Relaxed crystal structures

Ti3Hg (Pm-3n), relaxed in PBE:
{"group": "Pm-3n", "cell": {"a": 5.194}, "sites": [["Ti", "6c", 0.25, 0, 0.5], ["Hg", "2a", 0, 0, 0]]}

Ti3Sn (P63/mmc), relaxed in PBE:
{"group": "P6_3/mmc", "cell": {"a": 5.916, "c": 4.76}, "sites": [["Ti", "6h", 0.836, 0.672, 0.25], ["Sn", "2c", "1/3", "2/3", 0.25]]}

Ti3Sn (Cmcm), no spin, relaxed in PBE:
{"group": "Cmcm", "cell": {"a": 6.226, "b": 9.764, "c": 4.764}, "sites": [["Sn", "4c", 0, 0.3268, 0.25], ["Ti", "4c", 0, 0.8694, 0.25], ["Ti", "8g", 0.2696, 0.0897, 0.25]]}

TiNb (Fd-3m), no spin, relaxed in PBE:
{"group": "Fd-3m", "origin": 1, "cell": {"a": 6.56}, "sites": [["Ti", "8a", 0, 0, 0], ["Nb", "8b", 0.5, 0.5, 0.5]]}

Ti3Bi (Pm-3n), relaxed in PBE:
{"group": "Pm-3n", "cell": {"a": 5.311}, "sites": [["Ti", "6c", 0.25, 0, 0.5], ["Bi", "2a", 0, 0, 0]]}

Ti6SnBi (Pm-3), no spin, relaxed in PBE:
{"group": "Pm-3", "cell": {"a": 5.278}, "sites": [["Ti", "6f", 0.2532, 0, 0.5], ["Bi", "1a", 0, 0, 0], ["Sn", "1b", 0.5, 0.5, 0.5]]}

Ti6BiSb (Pm-3), relaxed in PBE:
{"group": "Pm-3", "cell": {"a": 5.265}, "sites": [["Ti", "6f", 0.2532, 0, 0.5], ["Bi", "1a", 0, 0, 0], ["Sb", "1b", 0.5, 0.5, 0.5]]}

Ti6BiSb (F4132), relaxed in PBE:
{"group": "F4_132", "cell": {"a": 10.547}, "sites": [["Ti", "48g", 0.125, 0.0076, 0.2424], ["Sb", "8a", 0, 0, 0], ["Bi", "8b", 0.5, 0.5, 0.5]]}

Ti6BiSb (P-4m2), no spin, relaxed in PBE:
{"group": "P-4m2", "cell": {"a": 5.265, "c": 10.534}, "sites": [["Ti", "1a", 0, 0, 0], ["Ti", "1d", 0, 0, 0.5], ["Ti", "2e", 0, 0, 0.2473], ["Ti", "4k", 0.253, 0.5, 0.1209], ["Ti", "4k", 0.2468, 0.5, 0.6302], ["Sb", "2g", 0, 0.5, 0.8759], ["Bi", "2g", 0, 0.5, 0.3752]]}

Ti6BiSb (Pmna), relaxed in PBE:
{"group": "Pmna", "cell": {"a": 5.266, "b": 7.409, "c": 7.495}, "sites": [["Sb", "2a", 0, 0, 0], ["Bi", "2c", 0.5, 0.5, 0], ["Ti", "4g", 0.25, 0.239, 0.25], ["Ti", "4h", 0, 0.3692, 0.8792], ["Ti", "4h", 0, 0.1163, 0.6319]]}
